Relaxed structures: amorphous SiO2/HfO2 with an oxide layer of 75% Th and 25% Zr

Each slab has the added oxide between SiO2 below and HfO2 above. Learned potentials melted, quenched and relaxed it. DFT then relaxed only its middle, for up to 12 steps.

A slab (Hf24O112Si24Th6Zr2), relaxed in r2SCAN:
168
Lattice="10.5 0 0 0 10.5 0 0 0 30" pbc="T T F"
O 4.05 3.231 5.367
O 6.595 4.036 5.439
O 1.349 4.02 5.619
O 7.47 6.649 5.63
O 6.12 1.372 5.776
O 3.249 5.728 5.849
O 5.039 7.69 5.785
Si 5.555 2.891 5.951
O 9.084 4.483 6.038
O 6.96 9.418 5.986
Si 2.902 4.169 6.099
Si 7.578 5.099 6.204
Si 6.583 7.89 6.266
O 8.576 0.774 6.458
Si 0.034 3.964 6.604
Si 3.808 7.034 6.614
Si 7.029 0.372 6.712
O 2.605 8.134 6.723
O 0.008 2.388 6.991
O 0.534 10.145 6.955
Si 9.966 0.881 7.268
O 5.448 2.96 7.558
Si 1.488 8.949 7.609
O 2.979 3.756 7.69
O 6.995 5.216 7.739
O 0.316 5.029 7.795
O 6.71 7.757 7.89
O 4.504 6.445 7.987
O 0.514 7.755 8.165
O 6.599 0.377 8.337
Si 4.164 3.02 8.515
Si 6.077 6.374 8.457
O 2.411 9.719 8.695
O 9.461 0.794 8.797
Si 0.559 6.25 8.806
O 3.743 1.508 8.923
Si 2.576 0.598 9.535
O 1.268 1.55 9.503
O 1.934 6.169 9.656
O 4.728 3.675 9.892
O 9.853 6.152 9.911
Si 6.546 0.134 9.955
Si 10.298 1.184 10.115
O 6.098 6.465 10.061
O 5.89 9.174 10.161
O 3.859 7.723 10.573
O 5.549 1.21 10.743
O 9.643 2.512 10.734
Si 5.431 7.777 10.799
O 7.786 0.266 10.98
Si 2.481 7.004 10.952
O 2.729 0.083 11.073
O 0.088 0.004 11.206
Si 5.1 2.72 11.175
O 1.473 8.245 11.289
Si 9.365 6.247 11.433
O 8.213 7.366 11.585
Si 1.463 9.793 11.725
O 8.799 4.723 11.917
O 3.774 2.661 12.068
O 6.356 3.243 12.066
Si 9.683 3.292 12.142
O 2.731 5.991 12.164
O 5.801 7.704 12.378
O 0.678 3.559 12.607
O 10.438 6.553 12.585
Si 7.34 7.741 12.926
Th 7.169 0.81 13.107
O 8.724 2.518 13.211
Th 2.762 4.14 13.277
O 1.515 9.964 13.331
Zr 7.147 4.42 13.566
O 7.679 9.167 13.57
O 7.629 6.503 13.958
O 5.172 0.803 14.133
O 5.119 4.832 14.1
Th 10.274 6.323 14.728
Si 1.559 9.41 14.834
O 6.731 3.043 14.938
O 8.981 4.491 14.939
O 1.877 7.799 14.935
O 1.346 4.773 15.031
O 3.353 2.883 15.58
O 0.138 9.619 15.592
O 2.807 10.1 15.661
Hf 4.281 1.014 15.772
O 7.748 0.836 16.003
Zr 5.135 4.295 16.033
O 5.444 7.436 16.252
Th 8.454 2.996 16.456
O 9.183 7.193 16.518
O 6.911 5.02 16.666
O 3.52 5.354 16.668
Hf 1.879 4.009 16.804
Th 3.394 7.726 16.771
O 5.38 10.216 16.847
Hf 7.194 6.992 16.982
O 0.354 2.591 17.127
Si 6.953 10.482 17.135
O 5.432 2.58 17.256
Hf 9.999 8.924 17.359
O 7.802 9.119 17.435
O 0.793 5.411 17.707
O 1.236 8.036 17.692
O 10.084 0.143 18.465
O 7.043 0.822 18.559
O 2.452 0.284 18.703
O 2.369 3.231 18.679
O 7.965 3.486 18.711
Hf 0.997 1.642 18.865
O 3.102 6.903 18.9
O 7.065 6.861 18.888
Hf 6.063 2.688 19.191
Hf 0.976 6.574 19.225
O 9.842 7.95 19.381
O 4.962 4.273 19.718
O 4.751 9.079 20.134
Th 8.55 0.164 20.173
O 4.609 1.734 20.207
O 10.029 2.113 20.207
O 9.929 5.467 20.175
Hf 3.446 0.107 20.381
Hf 3.287 3.583 20.423
Hf 8.329 6.972 20.368
Hf 8.865 3.772 20.488
Hf 3.815 7.467 20.597
O 2.272 5.393 20.842
O 2.112 1.792 20.905
O 7.385 2.052 20.886
O 2.289 8.721 20.926
O 7.457 5.22 21.013
O 7.576 8.787 20.96
O 3.383 0.085 22.581
O 8.631 0.086 22.575
O 3.38 3.581 22.582
O 8.63 3.582 22.577
O 3.378 7.079 22.576
O 8.627 7.081 22.57
O 0.853 0.084 22.775
O 6.1 0.08 22.772
O 0.85 3.582 22.776
O 6.099 3.579 22.775
O 0.847 7.082 22.765
O 6.098 7.081 22.764
Hf 1.967 1.834 23.066
Hf 7.216 1.831 23.059
Hf 1.964 5.334 23.06
Hf 7.214 5.331 23.054
Hf 1.964 8.831 23.057
Hf 7.214 8.831 23.052
Hf 4.628 0.078 24.166
Hf 9.877 0.081 24.163
Hf 4.628 3.58 24.167
Hf 9.875 3.582 24.165
Hf 4.627 7.079 24.16
Hf 9.875 7.081 24.157
O 3.33 1.834 24.546
O 8.578 1.834 24.537
O 3.328 5.334 24.537
O 8.577 5.337 24.533
O 3.33 8.83 24.532
O 8.579 8.832 24.527
O 0.521 1.832 24.59
O 5.772 1.828 24.586
O 0.519 5.334 24.584
O 5.772 5.332 24.581
O 0.522 8.829 24.582
O 5.773 8.827 24.582

A slab (Hf24O112Si24Th6Zr2), relaxed in r2SCAN:
168
Lattice="10.5 0 0 0 10.5 0 0 0 29" pbc="T T F"
O 5.556 5.339 5.068
O 2.915 6.08 5.095
O 3.831 10.454 5.108
O 4.749 7.971 5.189
O 6.627 9.704 5.212
O 1.243 9.675 5.343
O 7.293 3.114 5.62
Si 4.431 6.442 5.574
O 9.223 9.119 5.61
Si 5.069 9.499 5.647
O 1.045 4.351 5.729
O 0.517 7.113 5.727
Si 2.395 0.167 5.906
O 1.891 1.73 5.961
O 9.864 2.401 6.032
Si 1.555 5.878 5.984
Si 6.113 4.17 6.067
Si 0.204 8.68 6.119
Si 7.862 9.688 6.288
Si 0.844 2.901 6.465
O 4.822 3.277 6.539
Si 8.362 2.306 6.598
O 8.015 0.734 6.777
O 4.457 6.346 7.188
O 5.171 9.845 7.246
O 6.718 4.893 7.405
O 2.683 10.059 7.393
O 7.599 8.615 7.503
O 1.917 5.953 7.566
O 0.293 8.938 7.726
Si 4.509 2.993 8.118
O 8.348 3.036 8.069
O 0.941 3.118 8.079
Si 4.021 10.445 8.228
O 3.85 1.557 8.318
Si 3.371 5.82 8.251
Si 7.117 3.914 8.649
O 3.652 4.265 8.668
O 5.866 2.965 9.013
Si 7.385 8.09 8.995
Si 10.247 8.418 9.168
O 8.888 7.521 9.257
O 6.237 7.055 9.401
Si 1.064 3.475 9.639
O 3.66 6.701 9.579
O 4.054 9.91 9.744
O 7.213 9.454 9.921
O 9.92 9.835 9.937
O 7.614 4.733 9.968
O 1.335 5.027 9.997
O 0.795 7.571 10.027
O 10.04 3.213 10.078
O 2.107 2.538 10.415
Si 5.033 6.586 10.449
O 8.158 1.294 10.506
Si 8.506 10.204 10.668
Si 0.695 6.196 10.915
Si 9.226 2.375 11.138
O 5.032 5.146 11.186
O 9.688 5.78 11.354
Th 2.074 0.581 11.491
Si 8.243 5.023 11.48
O 4.411 1.268 11.617
O 5.211 7.618 11.695
O 10.268 1.39 11.887
Th 5.53 9.916 11.925
O 8.445 3.475 12.048
O 1.613 6.521 12.185
O 8.338 9.672 12.155
Th 4.354 3.332 12.403
O 7.326 5.879 12.508
O 3.233 9.356 12.652
O 2.497 4.39 13.053
O 2.517 1.902 13.203
O 0.858 9.852 13.256
O 6.761 0.834 13.358
Si 2.177 5.957 13.626
Hf 5.817 6.748 13.577
Si 2.137 9.035 13.835
Th 9.297 0.568 13.879
O 5.585 8.7 14.025
O 5.883 3.18 14.084
O 3.898 6.145 14.066
O 10.319 2.466 14.388
O 1.802 7.509 14.376
Zr 1.617 3.093 14.596
Si 6.353 1.737 14.671
O 1.181 5.263 14.817
O 2.725 9.649 15.219
O 5.025 1.067 15.359
O 7.691 1.46 15.623
O 6.178 6.443 15.565
O 3.522 3.841 15.815
O 9.171 7.053 15.831
Hf 4.835 9.559 15.844
O 10.03 10.176 15.762
O 1.997 1.658 16.016
Hf 4.202 5.797 16.268
Hf 0.564 6.601 16.31
O 6.826 9.38 16.531
Hf 1.342 10.38 16.748
Hf 7.67 7.539 16.908
O 4.436 7.929 17.029
Hf 3.699 2.238 17.078
O 2.425 6.033 17.181
O 3.76 0.047 17.337
Zr 8.473 0.23 17.262
O 0.915 8.374 17.282
O 10.372 1.159 17.731
O 5.5 2.321 17.78
O 10.418 5.384 17.784
O 4.677 5.08 18.007
O 8.902 8.822 18.073
O 7.517 6.237 18.461
O 2.377 2.75 18.638
O 7.755 0.975 18.871
O 1.766 10.229 18.854
Th 3.79 8.964 19.089
Hf 9.184 5.124 19.291
Th 2.552 5.335 19.34
Hf 0.2 8.676 19.297
Hf 0.748 1.69 19.441
Hf 6.2 1.913 19.533
O 7.507 3.854 19.532
Hf 5.998 5.223 19.509
O 2.028 7.449 19.532
O 10.302 3.5 19.925
O 4.934 0.216 19.959
O 4.654 6.809 19.979
O 9.869 6.914 20.014
O 4.846 3.627 20.086
O 10.153 10.489 20.081
O 0.916 1.777 21.647
O 6.167 1.777 21.645
O 0.918 5.277 21.649
O 6.168 5.279 21.647
O 6.168 8.775 21.648
O 0.921 8.772 21.652
O 3.64 1.785 21.841
O 8.889 1.776 21.839
O 3.639 5.288 21.843
O 8.89 5.28 21.843
O 3.64 8.783 21.843
O 8.892 8.777 21.842
Hf 4.755 0.033 22.129
Hf 10.006 0.028 22.13
Hf 4.755 3.536 22.129
Hf 10.005 3.528 22.13
Hf 4.757 7.034 22.131
Hf 10.009 7.029 22.134
Hf 2.17 1.783 23.231
Hf 7.417 1.776 23.23
Hf 2.169 5.284 23.235
Hf 7.42 5.278 23.232
Hf 2.172 8.781 23.236
Hf 7.421 8.777 23.232
O 0.874 0.033 23.605
O 6.122 0.031 23.604
O 0.873 3.534 23.605
O 6.123 3.532 23.603
O 0.878 7.028 23.61
O 6.128 7.029 23.605
O 3.316 0.035 23.654
O 8.565 0.027 23.654
O 3.316 3.535 23.655
O 8.565 3.526 23.653
O 3.321 7.036 23.662
O 8.57 7.029 23.66

A slab (Hf24O112Si24Th6Zr2), relaxed in r2SCAN:
168
Lattice="10.5 0 0 0 10.5 0 0 0 29" pbc="T T F"
O 7.792 6.409 5.171
O 9.318 0.576 5.285
O 6.5 4.325 5.324
O 5.131 6.697 5.279
O 0.735 9.336 5.309
O 4.4 3.028 5.361
O 9.634 3.344 5.455
O 1.735 3.892 5.546
O 7.236 1.981 5.61
O 2.828 7.731 5.568
Si 6.416 5.857 5.746
O 10.344 5.91 5.662
Si 8.843 1.992 5.945
Si 5.953 2.95 5.926
O 9.013 8.357 5.925
Si 9.833 9.723 6.021
Si 0.259 4.372 6.066
Si 9.035 6.769 6.127
Si 2.049 9.017 6.166
Si 3.193 3.701 6.274
O 2.794 10.474 6.274
Si 3.943 6.858 6.382
O 3.531 5.275 6.755
O 3.059 2.506 7.397
O 6.294 5.914 7.375
O 9.304 1.963 7.514
O 5.747 2.725 7.515
Si 2.815 0.906 7.626
O 4.352 7.884 7.618
O 1.593 8.544 7.649
O 9.842 10.011 7.621
O 0.318 4.396 7.693
O 8.743 6.346 7.699
Si 10.226 0.905 8.348
O 1.346 0.961 8.317
O 3.918 0.04 8.512
Si 7.461 5.685 8.477
O 7.516 4.09 8.794
Si 4.15 8.938 8.879
Si 6.451 2.866 9.014
Si 0.637 4.985 9.135
O 1.201 6.496 9.2
Si 1.404 8.114 9.206
O 5.511 8.767 9.73
O 7.367 1.709 9.796
O 7.019 6.535 9.789
O 2.864 8.502 9.805
O 9.988 1.245 9.861
O 1.607 3.899 9.873
O 9.711 4.961 9.932
O 5.213 3.071 10.048
O 0.213 8.862 10.043
Si 5.957 7.462 10.622
Si 8.679 1.469 10.745
O 4.627 6.706 11.149
Si 9.552 4.415 11.423
Si 1.835 3.6 11.458
Si 10.143 9.402 11.502
O 8.81 0.05 11.584
O 9.042 2.84 11.591
Si 4.862 3.342 11.619
O 3.386 4.012 11.736
O 6.549 7.988 12.044
O 5.946 4.432 12.109
O 0.558 4.551 12.087
O 8.477 5.273 12.222
O 1.497 2.298 12.303
O 0.878 10.06 12.295
O 9.476 8.229 12.354
O 5.014 2.043 12.574
Si 7.197 4.75 13.07
Th 4.459 7.069 13.339
O 6.073 10.304 13.593
Th 7.813 8.74 13.758
Si 5.074 1.022 13.853
O 6.712 6.009 13.946
O 7.62 3.499 13.968
O 2.303 7.854 13.982
Zr 1.755 9.78 14.055
O 3.549 0.503 14.196
Th 0.317 2.957 14.193
O 3.813 5.466 14.52
O 0.133 5.01 14.712
O 10.462 9.115 14.933
O 1.004 0.998 15.092
O 2.539 3.1 15.245
O 5.806 7.875 15.215
O 5.5 1.746 15.305
O 8.723 7.143 15.379
O 9.049 1.957 15.536
Th 0.565 6.893 15.545
Hf 7.199 2.892 15.837
O 7.705 9.886 15.921
Hf 7.075 6.2 15.993
Zr 2.792 1.312 16.2
Hf 3.772 4.492 16.206
O 5.822 4.462 16.168
O 2.586 9.673 16.153
O 8.312 4.605 16.521
Th 9.734 0.071 16.586
O 2.019 5.465 16.734
Th 5.709 9.398 16.966
O 1.226 0.771 17.646
O 6.869 7.417 17.613
O 3.214 2.886 17.687
O 7.595 2.436 17.843
O 0.641 8.342 17.8
O 4.01 0.469 17.875
O 3.9 8.189 18.013
O 0.257 3.089 18.128
Hf 2.349 9.507 18.231
O 3.99 5.273 18.298
Hf 8.918 4.078 18.361
O 10.363 5.61 18.398
Hf 1.793 4.436 18.459
O 6.684 10.213 18.792
O 9.377 0.452 18.956
O 7.673 5.258 19.315
Hf 3.748 1.779 19.445
Hf 7.443 1.349 19.531
Hf 0.453 1.549 19.505
Hf 3.794 6.825 19.487
Hf 7.372 7.123 19.542
Hf 0.421 7.176 19.502
O 2.225 0.391 19.826
O 1.973 5.809 19.849
O 5.619 2.345 19.953
O 2.13 2.979 20.024
O 9.124 7.985 20.01
O 2.165 8.236 19.974
O 9.089 2.784 20.064
O 5.561 7.727 20.085
O 0.363 1.606 21.689
O 3.86 1.607 21.689
O 7.361 1.608 21.691
O 0.363 6.858 21.681
O 3.863 6.859 21.681
O 7.364 6.859 21.683
O 0.363 4.133 21.879
O 3.86 4.133 21.876
O 7.362 4.135 21.879
O 0.362 9.385 21.879
O 3.868 9.386 21.878
O 7.366 9.388 21.875
Hf 2.111 3.016 22.171
Hf 5.61 3.019 22.169
Hf 9.111 3.018 22.17
Hf 2.115 8.27 22.162
Hf 5.616 8.27 22.162
Hf 9.113 8.27 22.165
Hf 0.363 0.353 23.273
Hf 3.865 0.354 23.272
Hf 7.365 0.354 23.272
Hf 0.364 5.606 23.266
Hf 3.862 5.606 23.265
Hf 7.363 5.607 23.266
O 2.111 1.647 23.647
O 9.115 1.649 23.645
O 5.608 1.651 23.645
O 2.111 6.899 23.634
O 5.613 6.902 23.636
O 9.116 6.9 23.638
O 2.113 4.457 23.696
O 5.611 4.461 23.691
O 9.112 4.459 23.694
O 2.116 9.704 23.692
O 5.618 9.707 23.694
O 9.111 9.705 23.697

A slab (Hf24O112Si24Th6Zr2), relaxed in r2SCAN:
168
Lattice="10.5 0 0 0 10.5 0 0 0 30" pbc="T T F"
O 3.676 7.601 5.426
O 5.307 5.463 5.641
O 3.082 10.198 5.56
O 2.122 2.226 5.723
O 2.661 4.949 5.716
O 0.123 4.007 5.918
O 5.762 9.239 5.933
Si 3.829 6.07 6.023
Si 4.127 9.036 6.105
O 0.396 0.261 6.151
O 7.866 4.524 6.175
O 7.292 7.121 6.166
O 8.358 9.813 6.23
Si 1.979 0.696 6.299
O 8.884 2.026 6.276
Si 1.704 3.715 6.279
Si 6.698 5.622 6.522
Si 9.169 3.607 6.6
Si 7.172 8.71 6.599
Si 9.377 0.523 6.728
O 3.804 6.419 7.606
O 4.008 9.13 7.722
O 2.336 0.606 7.893
O 1.901 3.538 7.882
O 6.119 5.39 8.074
O 9.402 3.874 8.185
O 7.287 8.563 8.233
O 9.405 0.626 8.355
O 8.967 6.445 8.469
Si 3.455 10.267 8.717
Si 4.685 5.792 8.797
Si 9.754 5.168 9.09
O 0.86 5.498 9.142
Si 8.414 7.812 9.143
O 4.608 0.813 9.24
Si 2.036 4.327 9.28
O 3.649 4.692 9.429
O 9.672 8.797 9.378
Si 9.492 10.365 9.748
O 4.991 6.828 10.007
O 3.104 9.754 10.233
O 8.07 0.196 10.45
O 1.721 3.381 10.535
O 0.273 0.337 10.588
O 9.3 4.941 10.649
O 7.886 7.509 10.64
Si 4.302 0.259 10.789
O 5.612 9.974 11.312
Zr 0.909 1.881 11.567
Si 4.822 6.701 11.612
Si 7.103 0.025 11.732
O 3.785 1.483 11.676
O 9.63 2.647 11.771
Si 9.008 4.135 12.059
O 4.746 5.169 12.077
Th 5.406 3.039 12.24
O 3.58 7.559 12.201
Si 7.723 7.778 12.223
O 7.4 4.25 12.365
O 6.164 7.233 12.428
O 6.851 1.412 12.481
O 7.786 9.347 12.601
O 8.603 6.963 13.294
O 1.228 1.288 13.443
O 9.749 4.529 13.476
Si 3.254 7.706 13.79
O 1.789 7.218 14.269
O 3.551 9.205 14.343
O 0.006 9.506 14.319
O 5.24 3.788 14.352
Th 6.485 5.834 14.443
Si 0.584 0.457 14.637
O 3.823 1.661 14.56
O 4.249 6.686 14.624
O 6.877 8.017 15.019
Th 10.161 7.545 15.17
Si 4.202 3.025 15.348
O 9.937 1.366 15.382
O 7.541 3.454 15.526
Th 9.777 3.865 15.599
O 3.039 4.047 15.698
O 6.658 0.19 15.896
O 1.557 0.325 16.016
O 0.569 5.665 16.03
Th 3.878 10.488 16.023
Si 6.882 9.07 16.206
O 8.253 5.896 16.342
Th 2.845 6.095 16.46
O 5.663 5.633 16.642
Hf 6.951 2.009 16.715
O 4.945 2.346 16.665
O 1.542 8.056 16.94
O 5.392 8.841 16.964
O 8.332 8.859 16.967
O 0.996 2.942 17.081
Hf 0.16 1.186 17.341
O 8.933 2.315 17.381
Si 7.044 5.793 17.444
O 6.893 7.084 18.489
O 7.273 4.652 18.6
O 2.969 4.803 18.573
O 10.37 10.009 18.619
O 3.381 7.266 18.666
O 3.414 9.824 18.656
O 6.915 1.98 18.752
O 10.181 4.572 18.939
O 10.266 7.421 18.88
Hf 1.603 8.406 18.904
Hf 1.532 3.499 18.982
Hf 8.523 8.447 19.035
Zr 5.07 8.503 19.039
O 6.813 9.692 19.063
O 2.385 1.748 19.237
Hf 8.606 3.094 19.349
O 10.435 2.057 19.362
Hf 3.389 5.801 20.316
Hf 3.399 0.533 20.384
Hf 6.629 0.719 20.392
Hf 6.732 5.698 20.424
Hf 10.265 5.961 20.381
O 5.148 7.004 20.436
Hf 10.186 0.413 20.485
O 8.425 6.943 20.509
O 1.617 6.974 20.456
O 4.952 1.687 20.561
O 8.452 1.636 20.76
O 1.587 4.41 20.849
O 4.977 9.636 20.82
O 8.727 9.567 20.786
O 1.514 9.853 20.766
O 8.458 4.415 20.913
O 5.049 4.559 20.855
O 3.287 0.342 22.509
O 6.787 0.345 22.504
O 10.278 0.344 22.506
O 3.289 5.593 22.514
O 6.791 5.596 22.516
O 10.28 5.594 22.517
O 3.292 3.065 22.703
O 6.788 3.067 22.708
O 10.287 3.068 22.706
O 3.29 8.315 22.705
O 6.793 8.314 22.708
O 10.289 8.314 22.705
Hf 1.54 4.181 22.994
Hf 5.04 4.181 22.996
Hf 8.538 4.184 22.999
Hf 1.539 9.429 22.991
Hf 5.042 9.428 22.989
Hf 8.54 9.43 22.989
Hf 3.289 1.592 24.093
Hf 6.788 1.59 24.092
Hf 10.286 1.593 24.091
Hf 3.291 6.844 24.097
Hf 6.792 6.843 24.102
Hf 10.289 6.845 24.101
O 1.532 0.297 24.462
O 5.042 0.294 24.462
O 8.534 0.297 24.463
O 1.54 2.737 24.515
O 5.037 2.737 24.522
O 8.538 2.739 24.522
O 1.541 5.547 24.469
O 5.04 5.547 24.471
O 8.537 5.547 24.48
O 1.54 7.99 24.52
O 5.04 7.989 24.52
O 8.542 7.992 24.524

A slab (Hf24O112Si24Th6Zr2), relaxed in r2SCAN:
168
Lattice="10.5 0 0 0 10.5 0 0 0 30" pbc="T T F"
O 2.317 4.683 5.373
O 10.159 4.002 5.535
O 4.77 3.497 5.566
O 4.715 6.122 5.644
O 7.372 3.883 5.925
Si 3.841 4.795 5.965
O 1.594 2.268 6.147
Si 1.159 3.825 6.162
O 6.919 7.622 6.177
O 6.469 1.469 6.399
Si 6.066 3.047 6.449
O 2.811 0.039 6.519
Si 8.874 3.632 6.487
O 8.157 9.908 6.52
Si 5.41 7.195 6.654
O 4.389 8.449 6.722
O 8.982 2.022 6.78
O 9.612 7.793 6.934
Si 7.846 0.887 7.076
Si 8.081 8.376 7.061
Si 2.26 1.358 7.296
Si 3.17 9.232 7.412
O 3.602 4.779 7.564
O 1.856 8.238 7.579
O 1.033 4.197 7.748
O 8.996 4.578 7.81
O 5.712 3.369 8.021
O 3.384 2.216 8.108
Si 0.318 7.854 8.055
O 5.585 6.609 8.169
O 1.217 0.791 8.398
Si 4.162 3.597 8.507
O 7.567 8.204 8.62
O 7.768 0.681 8.662
Si 10.361 4.846 8.662
O 0.245 6.421 8.828
O 3.718 9.927 8.789
O 10.392 9.069 9.031
Si 6.335 7.477 9.346
Si 0.475 0.001 9.577
O 5.617 8.75 10.03
O 9.843 1.009 10.057
O 4.155 3.586 10.116
Si 8.252 1.092 10.158
O 10.266 4.221 10.161
Si 4.373 9.748 10.24
O 6.719 6.401 10.458
O 4.604 0.799 10.649
O 8.06 2.647 10.654
O 1.303 10.275 10.941
Si 4.136 2.268 11.164
O 7.711 10.469 11.197
Si 9.13 3.712 11.309
O 3.504 8.941 11.312
O 2.668 2.41 11.79
O 8.406 5.07 11.828
Si 7.527 6.446 11.87
O 8.361 7.87 11.85
O 5.272 2.6 12.275
Si 8.254 9.425 12.337
O 10.09 3.052 12.434
Th 1.824 4.411 12.394
O 3.296 6.435 12.393
Si 2.992 8.022 12.528
Si 0.885 9.839 12.45
O 1.399 8.32 12.644
O 9.775 9.979 12.691
O 6.514 6.472 13.114
O 0.417 5.736 13.253
O 1.506 0.254 13.638
O 7.37 9.555 13.667
Si 4.926 2.985 13.794
O 3.799 4.188 13.848
O 3.779 8.482 13.881
O 6.186 3.767 14.435
Th 4.742 6.301 14.392
Th 10.292 1.776 14.525
O 1.291 3.588 14.521
O 7.995 1.726 14.603
O 4.231 1.805 14.67
Zr 0.2 5.322 15.149
O 2.488 6.017 15.258
Th 3.15 10.323 15.459
Zr 7.439 10.466 15.456
O 9.309 3.819 15.592
O 9.389 6.822 15.739
Hf 7.348 3.324 15.993
O 9.377 10.306 15.979
O 1.481 1.488 16.085
O 5.498 9.916 16.11
Th 2.891 3.342 16.354
O 6.984 5.511 16.416
O 4.459 7.49 16.379
O 1.825 8.657 16.392
Si 8.097 6.643 16.705
O 7.452 8.161 16.807
O 7.123 1.503 16.901
O 5.296 3.361 16.922
O 1.068 5.141 17.049
Hf 2.59 6.832 17.108
O 3.813 1.119 17.354
Th 10.287 8.807 17.511
O 3.764 5.228 17.646
Hf 5.587 8.583 17.628
Hf 5.512 1.614 18.141
O 8.849 6.405 18.17
O 7.257 3.598 18.419
O 2.011 3.143 18.483
O 0.796 10.359 18.523
Hf 5.531 4.74 18.57
O 1.083 7.165 18.557
O 6.286 10.243 18.749
O 9.928 3.432 18.832
O 6.124 6.809 18.857
O 3.931 8.211 18.912
Hf 0.592 1.704 19.025
Hf 0.275 5.301 18.991
O 4.72 2.995 19.439
O 8.862 8.739 19.583
O 9.214 1.286 19.839
Hf 7.972 6.856 20.049
Hf 8.289 3.353 20.085
Hf 2.948 3.585 20.205
O 4.18 5.37 20.187
Hf 7.774 10.399 20.152
O 9.293 5.348 20.396
Hf 4.671 7.219 20.394
O 1.525 5.014 20.543
O 6.865 1.73 20.602
O 6.794 5.116 20.591
O 1.655 1.9 20.654
O 6.507 8.448 20.722
O 2.816 3.424 22.262
O 8.067 3.421 22.265
O 2.812 6.931 22.26
O 8.064 6.92 22.264
O 2.818 10.422 22.258
O 8.07 10.416 22.266
O 0.291 3.424 22.454
O 5.543 3.423 22.459
O 0.288 6.925 22.454
O 5.539 6.923 22.456
O 0.293 10.423 22.453
O 5.544 10.422 22.459
Hf 1.409 1.673 22.743
Hf 1.405 5.176 22.745
Hf 1.408 8.674 22.742
Hf 6.657 8.672 22.749
Hf 6.659 1.672 22.752
Hf 6.656 5.174 22.75
Hf 4.072 3.422 23.846
Hf 9.323 3.421 23.847
Hf 4.069 6.924 23.845
Hf 9.321 6.922 23.846
Hf 4.071 10.421 23.844
Hf 9.326 10.419 23.845
O 2.78 1.675 24.215
O 8.033 1.674 24.221
O 2.776 5.178 24.215
O 8.03 5.174 24.22
O 2.779 8.679 24.216
O 8.03 8.671 24.222
O 5.22 1.672 24.272
O 10.473 1.671 24.267
O 5.217 5.173 24.272
O 10.47 5.173 24.269
O 5.219 8.67 24.272
O 10.472 8.673 24.269
